Relaxed structures: ZrSi on BAs(001)

The contact is strained to fit the semiconductor's face, in one or more orientations, and the learned potential PET-MAD chose the terminations. DFT then relaxed each cell, with the semiconductor's middle held.

A periodic cell with two interfaces (As36B32Si16Zr20), relaxed in r2SCAN:
104
Lattice="6.769 0 0 0 6.769 0 -2.0247 0.7941 35.4868" pbc="T T T"
As 0 1.692 0.598
As 3.385 1.692 0.598
As 0 5.077 0.598
As 3.385 5.077 0.598
B 1.692 1.692 1.795
B 5.077 1.692 1.795
B 1.692 5.077 1.795
B 5.077 5.077 1.795
As 1.692 3.385 2.991
As 5.077 3.385 2.991
As 1.692 6.769 2.991
As 5.077 6.769 2.991
B 0.004 3.377 4.195
B 3.383 3.377 4.18
B 0.005 6.765 4.187
B 3.382 6.765 4.184
As 0.001 1.676 5.396
As 3.382 1.687 5.381
As 0.015 5.076 5.383
As 3.388 5.066 5.367
B 5.079 5.071 6.545
B 1.7 1.676 6.595
B 5.065 1.676 6.581
B 1.717 5.062 6.586
As 5.087 3.397 7.736
As 1.705 3.372 7.792
As 1.721 6.746 7.795
As 5.061 6.73 7.764
B 3.438 3.403 8.945
B -0.013 6.753 8.927
B -0.025 3.384 8.962
B 3.402 6.725 9.067
As 0.032 1.674 10.101
As 3.522 1.76 10.182
As 0.011 5.095 10.174
As 3.32 4.985 10.289
Zr 5.236 6.994 11.816
Zr 1.793 1.207 12.062
Zr 4.146 3.692 12.573
Zr 0.903 4.737 12.64
Si -0.366 2.299 13.376
Si 3.099 6.149 13.438
Si 5.41 5.569 14.121
Si 2.019 2.801 14.168
Zr 4.263 1.346 14.94
Zr 0.815 7.047 14.933
Zr -0.238 3.665 15.739
Zr 3.157 4.698 15.729
Si 1.987 2.193 16.522
Si 5.368 6.178 16.523
Si 0.977 5.583 17.242
Si 4.359 2.791 17.254
Zr -0.188 1.332 18.036
Zr 3.187 7.037 18.036
Zr 2.093 3.655 18.82
Zr 5.485 4.715 18.824
Si 4.303 2.199 19.614
Si 0.918 6.162 19.617
Si -0.075 2.792 20.339
Si 3.306 5.571 20.336
Zr 2.129 1.304 21.123
Zr 5.51 7.056 21.125
Zr 4.444 3.667 21.923
Zr 1.06 4.695 21.929
Si -0.152 2.235 22.751
Si 3.232 6.123 22.752
Si 2.282 2.7 23.401
Si -1.108 5.658 23.4
Zr 4.468 1.245 24.211
Zr 1.084 7.114 24.206
Zr -0.119 3.832 25.029
Zr 3.26 4.521 25.037
As 1.414 2.254 26.437
As 4.799 6.102 26.437
As 4.714 2.535 26.51
As 1.327 5.824 26.508
B -0.306 2.538 27.677
B 3.031 2.477 27.715
B 3.078 5.82 27.676
B -0.354 5.88 27.716
As -0.329 0.818 28.889
As 3.056 0.77 28.888
As -0.348 4.191 28.913
As 3.036 4.166 28.912
B 1.362 0.804 30.09
B 4.746 0.785 30.091
B 1.35 4.195 30.109
B 4.734 4.163 30.108
As 1.36 2.494 31.296
As 4.74 2.477 31.299
As 1.355 5.88 31.299
As 4.744 5.863 31.296
B -0.332 2.486 32.495
B 3.052 2.486 32.495
B -0.332 5.871 32.495
B 3.052 5.871 32.495
As -0.332 0.794 33.692
As 3.052 0.794 33.692
As -0.332 4.179 33.692
As 3.052 4.179 33.692
B 1.36 0.794 34.889
B 4.744 0.794 34.889
B 1.36 4.179 34.889
B 4.744 4.179 34.889
